Relaxed structures from a DFT study of a neutral As atom on N's site in H-covered GaN(0001)-2×2 with N adatoms

They can include metastable forms and reference structures, such as a clean host or a free molecule. Learned potentials proposed many of the starting structures, and made any amorphous part.

A slab (AsB3F9Ga60H15N62), relaxed in r2SCAN+rVV10 with the first 45 atoms held:
150
Lattice="11.0051 0 0 -5.5026 9.5307 0 0 0 27.5" pbc="T T F"
F 0.544 0.077 6
F 2.546 1.078 6
F 7.915 2.021 6
F 6.047 3.254 6
F 8.049 4.255 6
F 2.412 5.198 6
F 0.545 6.431 6
F 2.546 7.432 6
F -3.091 8.375 6
B 1.834 0 6.457
B 7.337 3.177 6.457
B 1.834 6.354 6.457
H 7.337 0 6.987
H -0.917 1.588 6.987
H 4.586 1.588 6.987
H 1.834 3.177 6.987
H -0.917 4.765 6.987
H 4.585 4.765 6.987
H -3.668 6.354 6.987
H -0.917 7.942 6.987
H 4.585 7.942 6.987
N 1.834 0 7.997
N 7.337 0 7.997
N -0.917 1.588 7.997
N 4.586 1.588 7.997
N 1.834 3.177 7.997
N 7.337 3.177 7.997
N -0.917 4.765 7.997
N 4.585 4.765 7.997
N -3.668 6.354 7.997
N 1.834 6.354 7.997
N -0.917 7.942 7.997
N 4.585 7.942 7.997
Ga 3.668 0 8.635
Ga 9.171 0 8.635
Ga 0.917 1.588 8.635
Ga 6.42 1.588 8.635
Ga -1.834 3.177 8.635
Ga 3.668 3.177 8.635
Ga 0.917 4.765 8.635
Ga 6.42 4.765 8.635
Ga -1.834 6.354 8.635
Ga 3.668 6.354 8.635
Ga -4.585 7.942 8.635
Ga 0.917 7.942 8.635
N 3.676 0 10.576
N 9.172 0 10.568
N 0.915 1.596 10.583
N 6.416 1.582 10.576
N -1.828 3.178 10.576
N 3.668 3.178 10.568
N 0.915 4.759 10.576
N 6.414 4.771 10.583
N -1.834 6.353 10.568
N 3.675 6.353 10.576
N 0.915 7.946 10.583
N 6.416 7.937 10.576
Ga 7.337 0.002 11.23
Ga 4.585 1.589 11.225
Ga 10.085 1.59 11.23
Ga 1.836 3.182 11.235
Ga 7.338 3.174 11.213
Ga -0.914 4.764 11.225
Ga 4.579 4.767 11.235
Ga 1.838 6.348 11.218
Ga -3.669 6.357 11.23
Ga -0.92 7.943 11.23
Ga 4.585 7.939 11.225
Ga -3.666 9.528 11.213
N 7.343 0.005 13.17
N 4.583 1.592 13.162
N 10.08 1.589 13.171
N 1.843 3.19 13.177
N 7.339 3.17 13.162
N -0.914 4.766 13.162
N 4.57 4.764 13.177
N 1.842 6.341 13.168
N -3.665 6.36 13.171
N -0.925 7.939 13.17
N 4.583 7.94 13.162
N -3.663 9.525 13.162
Ga 3.675 0.009 13.818
Ga 0.922 1.593 13.783
Ga 6.409 1.588 13.818
Ga -1.832 3.188 13.818
Ga 3.674 3.167 13.842
Ga 0.907 4.767 13.838
Ga 6.414 4.764 13.783
Ga -1.83 6.342 13.823
Ga 3.673 6.364 13.838
Ga 0.922 7.934 13.783
Ga 6.408 7.946 13.818
Ga 3.677 9.521 13.823
N 0.925 1.601 15.7
N 6.405 4.765 15.7
N 0.925 7.928 15.7
N 3.685 0.015 15.767
N 6.399 1.581 15.767
N -1.83 3.199 15.767
N 3.682 3.153 15.799
N 0.89 4.765 15.796
N -1.83 6.331 15.77
N 3.682 6.378 15.796
N 6.399 7.95 15.767
N 3.686 9.516 15.77
Ga 1.83 0.023 16.357
Ga -0.895 1.597 16.356
Ga 1.829 3.168 16.401
Ga 7.319 3.192 16.357
Ga 4.596 4.766 16.401
Ga 7.318 6.338 16.356
Ga 1.829 6.362 16.401
Ga -0.895 7.934 16.356
Ga 1.83 9.507 16.357
Ga 4.595 1.572 16.508
Ga -0.935 4.765 16.509
Ga 4.595 7.957 16.508
N 1.828 0.055 18.256
N -0.866 1.61 18.256
N 1.828 3.167 18.317
N 7.292 3.21 18.256
N 4.597 4.766 18.317
N 7.292 6.321 18.256
N 1.829 6.364 18.317
N -0.866 7.921 18.256
N 1.827 9.476 18.256
N 4.614 1.538 18.654
N -0.974 4.765 18.653
N 4.614 7.992 18.653
Ga 9.1 0.162 19.018
Ga 0.92 1.594 19.017
Ga 6.596 1.569 19.019
Ga 9.066 3.034 19.019
Ga 6.413 4.765 19.017
Ga -1.939 6.497 19.018
Ga 0.92 7.937 19.017
Ga -4.409 7.962 19.019
Ga -1.905 9.368 19.019
Ga 3.645 3.218 19.054
Ga 0.965 4.765 19.055
Ga 3.645 6.313 19.055
N 8.254 1.588 20.235
N -2.751 7.942 20.235
H 0.886 1.534 20.587
H 6.483 4.765 20.587
H 0.886 7.997 20.587
As 2.751 4.765 20.834
H 8.255 1.588 21.251
H -2.751 7.942 21.251
H 2.75 4.765 22.339

A slab (AsB3F9Ga60H15N62), relaxed in r2SCAN+rVV10 with the first 45 atoms held:
150
Lattice="11.0051 0 0 -5.5026 9.5307 0 0 0 27.5" pbc="T T F"
F 0.544 0.077 6
F 2.546 1.078 6
F 7.915 2.021 6
F 6.047 3.254 6
F 8.049 4.255 6
F 2.412 5.198 6
F 0.545 6.431 6
F 2.546 7.432 6
F -3.091 8.375 6
B 1.834 0 6.457
B 7.337 3.177 6.457
B 1.834 6.354 6.457
H 7.337 0 6.987
H -0.917 1.588 6.987
H 4.586 1.588 6.987
H 1.834 3.177 6.987
H -0.917 4.765 6.987
H 4.585 4.765 6.987
H -3.668 6.354 6.987
H -0.917 7.942 6.987
H 4.585 7.942 6.987
N 1.834 0 7.997
N 7.337 0 7.997
N -0.917 1.588 7.997
N 4.586 1.588 7.997
N 1.834 3.177 7.997
N 7.337 3.177 7.997
N -0.917 4.765 7.997
N 4.585 4.765 7.997
N -3.668 6.354 7.997
N 1.834 6.354 7.997
N -0.917 7.942 7.997
N 4.585 7.942 7.997
Ga 3.668 0 8.635
Ga 9.171 0 8.635
Ga 0.917 1.588 8.635
Ga 6.42 1.588 8.635
Ga -1.834 3.177 8.635
Ga 3.668 3.177 8.635
Ga 0.917 4.765 8.635
Ga 6.42 4.765 8.635
Ga -1.834 6.354 8.635
Ga 3.668 6.354 8.635
Ga -4.585 7.942 8.635
Ga 0.917 7.942 8.635
N 3.676 0.001 10.576
N 9.172 0.001 10.568
N 0.915 1.594 10.582
N 6.415 1.583 10.576
N -1.827 3.176 10.576
N 3.669 3.176 10.568
N 0.915 4.761 10.576
N 6.416 4.77 10.582
N -1.836 6.354 10.568
N 3.673 6.354 10.576
N 0.913 7.949 10.582
N 6.417 7.935 10.576
Ga 7.337 0.004 11.23
Ga -0.918 1.59 11.234
Ga 4.586 1.587 11.231
Ga 1.836 3.18 11.23
Ga 7.339 3.172 11.213
Ga -0.916 4.764 11.223
Ga 4.581 4.766 11.23
Ga -3.669 6.354 11.234
Ga 1.835 6.353 11.218
Ga -0.921 7.944 11.23
Ga 4.586 7.941 11.223
Ga -3.665 9.527 11.213
N 7.344 0.01 13.169
N 4.585 1.589 13.171
N 10.086 1.587 13.179
N 1.841 3.186 13.169
N 7.342 3.167 13.16
N -0.918 4.766 13.159
N 4.573 4.764 13.169
N -3.666 6.355 13.178
N 1.835 6.353 13.17
N -0.929 7.941 13.169
N 4.585 7.943 13.159
N -3.662 9.521 13.16
Ga 3.67 0.006 13.828
Ga 0.932 1.587 13.791
Ga 6.414 1.59 13.828
Ga -1.831 3.188 13.819
Ga 3.672 3.171 13.833
Ga 0.906 4.765 13.819
Ga 6.414 4.752 13.791
Ga -1.827 6.344 13.824
Ga 3.674 6.363 13.819
Ga 6.409 7.945 13.819
Ga 0.911 7.953 13.791
Ga 3.673 9.52 13.824
N 0.952 1.588 15.71
N 6.403 4.735 15.71
N 0.9 7.971 15.71
N 3.674 0.01 15.779
N 6.408 1.589 15.779
N -1.82 3.195 15.77
N 3.675 3.166 15.782
N 0.894 4.769 15.77
N -1.826 6.332 15.773
N 3.676 6.376 15.77
N 6.397 7.939 15.77
N 3.683 9.512 15.773
Ga -0.874 1.589 16.337
Ga 7.315 6.316 16.337
Ga 1.813 6.391 16.338
Ga 1.833 0 16.403
Ga 1.832 3.176 16.403
Ga 7.337 3.178 16.403
Ga 4.587 4.767 16.403
Ga -0.915 7.942 16.403
Ga 1.834 9.529 16.403
Ga 4.586 1.588 16.481
Ga -0.917 4.765 16.483
Ga 4.586 7.942 16.483
N -0.811 1.589 18.224
N 7.283 6.262 18.224
N 1.781 6.446 18.224
N 1.764 3.218 18.312
N 7.407 3.217 18.313
N 4.585 4.847 18.312
N -0.918 7.862 18.312
N -3.738 9.49 18.313
N 1.904 9.491 18.313
N -0.917 4.765 18.684
N 4.585 7.942 18.684
Ga 9.213 0.133 19.018
Ga 0.959 1.588 19.014
Ga 9.213 3.044 19.019
Ga 6.398 4.729 19.014
Ga 1.011 4.868 19.019
Ga 3.532 6.324 19.019
Ga -1.97 6.384 19.018
Ga -4.491 7.839 19.019
Ga 0.896 7.979 19.014
As 4.585 1.588 19.135
Ga 6.905 1.588 19.238
Ga 3.425 3.598 19.237
Ga -2.077 9.11 19.238
N 8.537 1.589 20.309
N 2.61 5.011 20.309
N -2.893 7.696 20.309
H 0.925 1.589 20.589
H 6.417 4.759 20.589
H 0.914 7.948 20.589
H 8.541 1.588 21.323
H 2.608 5.013 21.323
H -2.895 7.693 21.323

A slab (AsB3F9Ga60H15N62), relaxed in r2SCAN+rVV10 with the first 45 atoms held:
150
Lattice="11.0051 0 0 -5.5026 9.5307 0 0 0 27.5" pbc="T T F"
F 0.544 0.077 6
F 2.546 1.078 6
F 7.915 2.021 6
F 6.047 3.254 6
F 8.049 4.255 6
F 2.412 5.198 6
F 0.545 6.431 6
F 2.546 7.432 6
F -3.091 8.375 6
B 1.834 0 6.457
B 7.337 3.177 6.457
B 1.834 6.354 6.457
H 7.337 0 6.987
H -0.917 1.588 6.987
H 4.586 1.588 6.987
H 1.834 3.177 6.987
H -0.917 4.765 6.987
H 4.585 4.765 6.987
H -3.668 6.354 6.987
H -0.917 7.942 6.987
H 4.585 7.942 6.987
N 1.834 0 7.997
N 7.337 0 7.997
N -0.917 1.588 7.997
N 4.586 1.588 7.997
N 1.834 3.177 7.997
N 7.337 3.177 7.997
N -0.917 4.765 7.997
N 4.585 4.765 7.997
N -3.668 6.354 7.997
N 1.834 6.354 7.997
N -0.917 7.942 7.997
N 4.585 7.942 7.997
Ga 3.668 0 8.635
Ga 9.171 0 8.635
Ga 0.917 1.588 8.635
Ga 6.42 1.588 8.635
Ga -1.834 3.177 8.635
Ga 3.668 3.177 8.635
Ga 0.917 4.765 8.635
Ga 6.42 4.765 8.635
Ga -1.834 6.354 8.635
Ga 3.668 6.354 8.635
Ga -4.585 7.942 8.635
Ga 0.917 7.942 8.635
N 3.677 0 10.575
N 0.914 1.594 10.585
N 6.418 1.583 10.577
N -1.828 3.179 10.575
N 3.669 3.177 10.569
N 0.914 4.76 10.577
N 6.417 4.77 10.584
N -1.834 6.355 10.568
N 3.675 6.353 10.574
N 0.913 7.947 10.584
N 6.416 7.934 10.575
N 3.667 9.529 10.567
Ga 7.336 0.003 11.233
Ga 4.588 1.587 11.224
Ga 10.08 1.59 11.226
Ga 1.836 3.182 11.232
Ga 7.34 3.173 11.218
Ga -0.917 4.765 11.224
Ga 4.582 4.769 11.232
Ga -3.667 6.356 11.233
Ga 1.838 6.351 11.215
Ga -0.921 7.944 11.234
Ga 4.585 7.939 11.225
Ga -3.663 9.523 11.209
N 7.339 0.008 13.174
N 4.587 1.59 13.161
N 10.068 1.588 13.165
N 1.841 3.186 13.179
N 7.346 3.168 13.169
N -0.918 4.768 13.161
N 4.576 4.768 13.173
N 1.842 6.348 13.164
N -3.66 6.358 13.174
N -0.93 7.944 13.178
N 4.583 7.939 13.16
N -3.658 9.514 13.156
Ga 3.674 0.016 13.832
Ga 0.911 1.574 13.753
Ga 6.409 1.591 13.829
Ga -1.825 3.191 13.833
Ga 3.685 3.168 13.824
Ga 0.903 4.777 13.819
Ga 6.42 4.762 13.786
Ga -1.826 6.344 13.834
Ga 3.672 6.363 13.839
Ga 0.916 7.939 13.786
Ga 6.406 7.94 13.819
Ga 3.672 9.516 13.824
N 0.903 1.562 15.662
N 6.418 4.758 15.701
N 0.912 7.937 15.701
N 3.681 0.038 15.791
N 6.397 1.593 15.783
N -1.807 3.207 15.791
N 3.691 3.159 15.779
N 0.891 4.776 15.775
N -1.819 6.336 15.786
N 3.677 6.369 15.797
N 6.392 7.935 15.766
N 3.676 9.502 15.769
Ga 1.815 3.144 16.276
Ga 1.817 0.008 16.365
Ga -0.901 1.578 16.365
Ga 7.339 3.193 16.376
Ga 4.607 4.764 16.397
Ga 7.325 6.335 16.359
Ga 1.822 6.371 16.396
Ga -0.903 7.952 16.376
Ga 1.823 9.512 16.359
Ga 4.595 1.601 16.544
Ga -0.91 4.779 16.545
Ga 4.587 7.944 16.521
N 10.037 1.53 18.255
N 7.343 3.208 18.276
N 4.688 4.824 18.302
N 7.327 6.298 18.254
N 1.833 6.472 18.3
N -0.893 7.963 18.276
N -3.693 9.457 18.255
N 1.791 9.495 18.254
As 1.727 2.995 18.61
N 4.598 7.964 18.671
N 4.674 1.583 18.781
N -0.965 4.839 18.782
Ga 9.024 0.104 19.045
Ga 6.486 4.766 19.016
Ga -4.422 7.867 19.046
Ga 0.884 8 19.016
Ga 6.623 1.584 19.06
Ga 9.107 3.035 19.061
Ga 3.628 6.285 19.074
Ga -1.94 6.528 19.059
Ga -1.925 9.404 19.06
Ga 0.641 1.11 19.234
Ga 3.859 3.404 19.265
Ga 1.021 5.046 19.27
N 8.255 1.567 20.274
N -2.77 7.933 20.274
N 2.922 5.07 20.435
H 6.482 4.745 20.595
H 0.867 7.986 20.594
H 0.368 0.637 20.698
H 8.233 1.547 21.29
H -2.776 7.904 21.29
H 3.026 5.252 21.433

A slab (AsB3F9Ga60H15N62), relaxed in r2SCAN+rVV10 with the first 45 atoms held:
150
Lattice="11.0051 0 0 -5.5026 9.5307 0 0 0 27.5" pbc="T T F"
F 0.544 0.077 6
F 2.546 1.078 6
F 7.915 2.021 6
F 6.047 3.254 6
F 8.049 4.255 6
F 2.412 5.198 6
F 0.545 6.431 6
F 2.546 7.432 6
F -3.091 8.375 6
B 1.834 0 6.457
B 7.337 3.177 6.457
B 1.834 6.354 6.457
H 7.337 0 6.987
H -0.917 1.588 6.987
H 4.586 1.588 6.987
H 1.834 3.177 6.987
H -0.917 4.765 6.987
H 4.585 4.765 6.987
H -3.668 6.354 6.987
H -0.917 7.942 6.987
H 4.585 7.942 6.987
N 1.834 0 7.997
N 7.337 0 7.997
N -0.917 1.588 7.997
N 4.586 1.588 7.997
N 1.834 3.177 7.997
N 7.337 3.177 7.997
N -0.917 4.765 7.997
N 4.585 4.765 7.997
N -3.668 6.354 7.997
N 1.834 6.354 7.997
N -0.917 7.942 7.997
N 4.585 7.942 7.997
Ga 3.668 0 8.635
Ga 9.171 0 8.635
Ga 0.917 1.588 8.635
Ga 6.42 1.588 8.635
Ga -1.834 3.177 8.635
Ga 3.668 3.177 8.635
Ga 0.917 4.765 8.635
Ga 6.42 4.765 8.635
Ga -1.834 6.354 8.635
Ga 3.668 6.354 8.635
Ga -4.585 7.942 8.635
Ga 0.917 7.942 8.635
N 9.171 0 10.574
N 0.904 1.582 10.578
N 6.433 1.58 10.569
N -1.83 3.177 10.583
N 3.668 3.177 10.572
N 0.904 4.772 10.57
N 6.432 4.773 10.578
N -1.834 6.354 10.574
N 3.669 6.369 10.57
N 0.915 7.946 10.591
N 6.417 7.938 10.583
N -1.834 9.515 10.569
Ga 4.603 1.559 11.183
Ga 10.078 1.59 11.243
Ga 1.804 3.181 11.192
Ga 7.338 3.172 11.231
Ga -0.922 4.764 11.237
Ga 4.597 4.794 11.192
Ga 1.837 6.349 11.232
Ga -3.665 6.363 11.243
Ga -0.918 7.939 11.244
Ga 4.589 7.946 11.237
Ga -3.665 9.528 11.231
Ga 1.838 9.529 11.244
N 4.61 1.545 13.101
N 1.793 3.187 13.117
N 4.597 4.807 13.117
N 1.848 0.003 13.192
N 7.344 0 13.189
N 10.069 1.591 13.189
N 7.327 3.167 13.191
N -0.925 4.764 13.179
N 1.847 6.332 13.194
N -3.662 6.371 13.189
N -0.921 7.935 13.189
N 4.591 7.949 13.179
Ga 3.675 3.166 13.568
Ga 0.912 1.596 13.808
Ga 6.415 4.774 13.808
Ga -1.829 6.343 13.844
Ga 0.923 7.931 13.81
Ga 3.675 9.521 13.844
Ga 3.688 0.01 13.855
Ga 6.401 1.576 13.855
Ga -1.842 3.189 13.852
Ga 0.897 4.758 13.854
Ga 3.685 6.368 13.854
Ga -4.592 7.955 13.852
N 0.834 1.555 15.731
N 6.49 4.82 15.731
N 0.933 7.915 15.731
N 6.457 1.529 15.817
As 3.686 3.146 15.845
N 9.155 3.201 15.814
N 0.806 4.797 15.824
N -1.821 6.334 15.797
N 3.697 6.466 15.824
N -4.598 7.968 15.814
N -1.801 9.469 15.817
N 3.679 9.509 15.797
Ga 1.843 0.04 16.412
Ga 10.043 1.58 16.404
Ga 7.298 3.189 16.412
Ga 1.838 6.347 16.418
Ga -3.638 6.388 16.404
Ga -0.875 7.887 16.408
Ga 1.861 9.467 16.408
Ga 1.536 3.156 16.529
Ga 4.753 5.013 16.529
Ga -0.981 4.779 16.564
Ga 4.606 8.005 16.564
Ga 4.73 1.338 16.728
N 1.825 0.05 18.321
N -0.891 1.593 18.309
N 7.298 3.21 18.321
N 7.32 6.333 18.309
N 1.818 6.381 18.323
N -0.872 7.939 18.318
N 1.814 9.49 18.318
N 1.732 3.138 18.427
N 4.67 4.834 18.428
N 4.61 1.546 18.85
N -0.941 4.777 18.769
N 4.587 7.969 18.769
Ga 9.086 0.15 19.096
Ga 0.877 1.55 19.109
Ga 6.603 1.582 19.134
Ga 9.079 3.039 19.083
Ga 3.574 3.34 19.066
Ga 1.057 4.791 19.15
Ga 6.473 4.78 19.109
Ga 3.576 6.245 19.149
Ga -1.922 6.503 19.096
Ga 0.919 7.939 19.054
Ga -4.42 7.952 19.083
Ga -1.92 9.369 19.134
N 8.263 1.591 20.313
N 2.733 4.798 20.337
N -2.758 7.936 20.313
H 0.923 7.932 20.631
H 0.821 1.445 20.678
H 6.592 4.777 20.678
H 8.267 1.593 21.329
H -2.762 7.933 21.329
H 2.747 4.773 21.353

A slab (AsB3F9Ga60H15N62), relaxed in r2SCAN+rVV10 with the first 45 atoms held:
150
Lattice="11.0051 0 0 -5.5026 9.5307 0 0 0 27.5" pbc="T T F"
F 0.544 0.077 6
F 2.546 1.078 6
F 7.915 2.021 6
F 6.047 3.254 6
F 8.049 4.255 6
F 2.412 5.198 6
F 0.545 6.431 6
F 2.546 7.432 6
F -3.091 8.375 6
B 1.834 0 6.457
B 7.337 3.177 6.457
B 1.834 6.354 6.457
H 7.337 0 6.987
H -0.917 1.588 6.987
H 4.586 1.588 6.987
H 1.834 3.177 6.987
H -0.917 4.765 6.987
H 4.585 4.765 6.987
H -3.668 6.354 6.987
H -0.917 7.942 6.987
H 4.585 7.942 6.987
N 1.834 0 7.997
N 7.337 0 7.997
N -0.917 1.588 7.997
N 4.586 1.588 7.997
N 1.834 3.177 7.997
N 7.337 3.177 7.997
N -0.917 4.765 7.997
N 4.585 4.765 7.997
N -3.668 6.354 7.997
N 1.834 6.354 7.997
N -0.917 7.942 7.997
N 4.585 7.942 7.997
Ga 3.668 0 8.635
Ga 9.171 0 8.635
Ga 0.917 1.588 8.635
Ga 6.42 1.588 8.635
Ga -1.834 3.177 8.635
Ga 3.668 3.177 8.635
Ga 0.917 4.765 8.635
Ga 6.42 4.765 8.635
Ga -1.834 6.354 8.635
Ga 3.668 6.354 8.635
Ga -4.585 7.942 8.635
Ga 0.917 7.942 8.635
N 0.914 1.594 10.589
N 6.416 1.583 10.585
N -1.839 3.193 10.569
N 3.688 3.179 10.561
N 0.906 4.777 10.569
N 6.416 4.771 10.591
N -1.834 6.353 10.577
N 3.675 6.354 10.585
N 0.914 7.948 10.591
N 6.409 7.919 10.568
N -1.808 9.529 10.568
N 3.657 9.515 10.561
Ga 7.331 0.003 11.247
Ga 4.587 1.587 11.243
Ga 10.045 1.59 11.183
Ga 1.854 3.214 11.183
Ga 7.333 3.174 11.231
Ga -0.916 4.764 11.243
Ga 4.585 4.772 11.247
Ga -3.665 6.352 11.247
Ga 1.839 6.356 11.231
Ga -0.917 7.938 11.247
Ga 4.586 7.941 11.243
Ga -3.647 9.494 11.166
N 10.021 1.587 13.103
N 1.869 3.234 13.103
N -3.634 9.472 13.093
N 7.335 0.01 13.194
N 4.572 1.589 13.192
N 7.334 3.165 13.186
N -0.911 4.755 13.192
N 4.577 4.772 13.194
N -3.656 6.356 13.194
N 1.846 6.351 13.186
N -0.926 7.932 13.194
N 4.592 7.954 13.192
Ga 0.918 1.586 13.477
Ga 6.421 4.763 13.806
Ga 0.918 7.94 13.806
Ga 3.667 0 13.853
Ga 9.172 -0.001 13.858
Ga 6.399 1.589 13.858
Ga -1.835 3.177 13.853
Ga 3.668 3.175 13.858
Ga 0.918 4.766 13.853
Ga -1.823 6.334 13.863
Ga 3.678 6.372 13.858
Ga -4.585 7.944 13.853
As 0.918 1.587 15.711
N 6.42 4.764 15.723
N 0.918 7.941 15.723
N 6.374 1.588 15.822
N 3.753 3.21 15.825
N 9.1 3.232 15.822
N 0.905 4.855 15.822
N -1.811 6.314 15.825
N 3.691 6.393 15.822
N 6.407 7.852 15.822
N -1.75 9.497 15.822
N 3.598 9.474 15.825
Ga 7.269 3.203 16.426
Ga 4.643 4.81 16.425
Ga 7.347 6.281 16.425
Ga 1.845 6.426 16.426
Ga -0.859 7.897 16.425
Ga 1.766 9.503 16.425
Ga 9.831 1.588 16.527
Ga 1.963 3.399 16.527
Ga -3.539 9.307 16.527
Ga 4.566 1.587 16.563
Ga -0.906 4.747 16.563
Ga 4.596 7.959 16.564
N 7.301 3.21 18.333
N 4.633 4.78 18.333
N 7.326 6.306 18.333
N 1.824 6.401 18.333
N -0.87 7.927 18.333
N 1.798 9.497 18.333
N 10.079 1.588 18.407
N 1.839 3.184 18.407
N -3.664 9.522 18.408
N 4.575 1.588 18.797
N -0.912 4.756 18.796
N 4.591 7.951 18.797
Ga 0.917 1.588 19.036
Ga 6.562 1.588 19.113
Ga 6.42 4.765 19.078
Ga 3.597 6.23 19.113
Ga -1.905 6.477 19.112
Ga 0.917 7.942 19.078
Ga 9.057 0.133 19.156
Ga 9.057 3.043 19.157
Ga 3.61 3.342 19.156
Ga 1.09 4.797 19.157
Ga -4.413 7.91 19.157
Ga -1.892 9.365 19.157
N 8.185 1.588 20.357
N 2.786 4.825 20.357
N -2.716 7.882 20.357
H 0.917 1.588 20.618
H 6.42 4.765 20.654
H 0.917 7.942 20.654
H 8.144 1.588 21.373
H 2.807 4.86 21.373
H -2.695 7.846 21.373

A slab (AsB3F9Ga60H15N62), relaxed in r2SCAN+rVV10 with the first 45 atoms held:
150
Lattice="11.0051 0 0 -5.5026 9.5307 0 0 0 27.5" pbc="T T F"
F 0.544 0.077 6
F 2.546 1.078 6
F 7.915 2.021 6
F 6.047 3.254 6
F 8.049 4.255 6
F 2.412 5.198 6
F 0.545 6.431 6
F 2.546 7.432 6
F -3.091 8.375 6
B 1.834 0 6.457
B 7.337 3.177 6.457
B 1.834 6.354 6.457
H 7.337 0 6.987
H -0.917 1.588 6.987
H 4.586 1.588 6.987
H 1.834 3.177 6.987
H -0.917 4.765 6.987
H 4.585 4.765 6.987
H -3.668 6.354 6.987
H -0.917 7.942 6.987
H 4.585 7.942 6.987
N 1.834 0 7.997
N 7.337 0 7.997
N -0.917 1.588 7.997
N 4.586 1.588 7.997
N 1.834 3.177 7.997
N 7.337 3.177 7.997
N -0.917 4.765 7.997
N 4.585 4.765 7.997
N -3.668 6.354 7.997
N 1.834 6.354 7.997
N -0.917 7.942 7.997
N 4.585 7.942 7.997
Ga 3.668 0 8.635
Ga 9.171 0 8.635
Ga 0.917 1.588 8.635
Ga 6.42 1.588 8.635
Ga -1.834 3.177 8.635
Ga 3.668 3.177 8.635
Ga 0.917 4.765 8.635
Ga 6.42 4.765 8.635
Ga -1.834 6.354 8.635
Ga 3.668 6.354 8.635
Ga -4.585 7.942 8.635
Ga 0.917 7.942 8.635
N 6.464 1.58 10.542
N 3.646 3.216 10.534
N -1.849 9.489 10.542
N 9.18 0.002 10.578
N 0.926 1.593 10.605
N -1.819 3.173 10.586
N 0.913 4.767 10.586
N 6.411 4.76 10.604
N -1.84 6.347 10.578
N 3.669 6.359 10.586
N 6.416 7.927 10.586
N 0.909 7.956 10.604
Ga 4.587 1.586 10.992
Ga 7.352 3.17 11.243
Ga -0.916 4.763 11.238
Ga 1.833 6.356 11.24
Ga 4.587 7.94 11.238
Ga -3.67 9.514 11.243
Ga 7.35 0.004 11.259
Ga -0.912 1.589 11.257
Ga 1.831 3.191 11.26
Ga 4.574 4.775 11.26
Ga 7.334 6.349 11.257
Ga -0.928 7.933 11.259
N -0.904 1.587 13.212
As 4.585 1.59 13.229
N 1.766 3.242 13.214
N 7.429 3.203 13.205
N -0.917 4.766 13.181
N 4.563 4.857 13.214
N 7.332 6.341 13.212
N 1.828 6.364 13.204
N -0.94 7.847 13.214
N 4.585 7.943 13.181
N -3.738 9.464 13.205
N 1.928 9.502 13.214
Ga 0.94 1.586 13.832
Ga 6.41 4.744 13.832
Ga 0.908 7.959 13.832
Ga -1.767 3.198 13.877
Ga 0.865 4.814 13.876
Ga -1.849 6.283 13.881
Ga 3.652 6.424 13.876
Ga 6.367 7.895 13.876
Ga 3.737 9.508 13.881
Ga 6.696 1.589 13.982
Ga 3.531 3.416 13.988
Ga -1.973 9.291 13.982
N 0.925 1.587 15.757
N -1.808 3.201 15.841
N 0.883 4.775 15.841
N 6.417 4.758 15.757
N -1.825 6.318 15.843
N 3.677 6.388 15.841
N 0.914 7.947 15.756
N 6.385 7.932 15.841
N 3.695 9.505 15.843
N 6.459 1.588 15.917
N 3.649 3.21 15.921
N -1.853 9.497 15.917
Ga -0.893 1.588 16.435
Ga 7.325 6.333 16.435
Ga 1.823 6.373 16.435
Ga 1.794 0.009 16.468
Ga 4.586 1.587 16.532
Ga 1.793 3.166 16.468
Ga 7.349 3.216 16.468
Ga 4.615 4.795 16.468
Ga -0.888 7.912 16.468
Ga 1.846 9.49 16.468
Ga -0.916 4.764 16.604
Ga 4.586 7.941 16.604
N -0.879 1.588 18.338
N 7.318 6.32 18.338
N 1.816 6.386 18.338
N 1.796 0.039 18.365
N 1.795 3.137 18.366
N 7.322 3.23 18.365
N 4.64 4.779 18.366
N -0.863 7.928 18.365
N 1.819 9.477 18.365
N 4.586 1.588 18.767
N -0.917 4.765 18.789
N 4.586 7.942 18.789
Ga 9.093 0.144 19.126
Ga 0.901 1.588 19.104
Ga 6.585 1.588 19.101
Ga 9.093 3.032 19.126
Ga 3.586 3.319 19.101
Ga 1.082 4.769 19.127
Ga 6.428 4.779 19.104
Ga 3.583 6.213 19.127
Ga -1.92 6.494 19.126
Ga -4.421 7.938 19.126
Ga 0.925 7.928 19.104
Ga -1.916 9.387 19.101
N 8.261 1.588 20.332
N 2.748 4.771 20.332
N -2.754 7.936 20.332
H 0.879 1.587 20.678
H 6.44 4.798 20.678
H 0.937 7.908 20.678
H 8.258 1.588 21.348
H 2.75 4.767 21.348
H -2.752 7.939 21.348
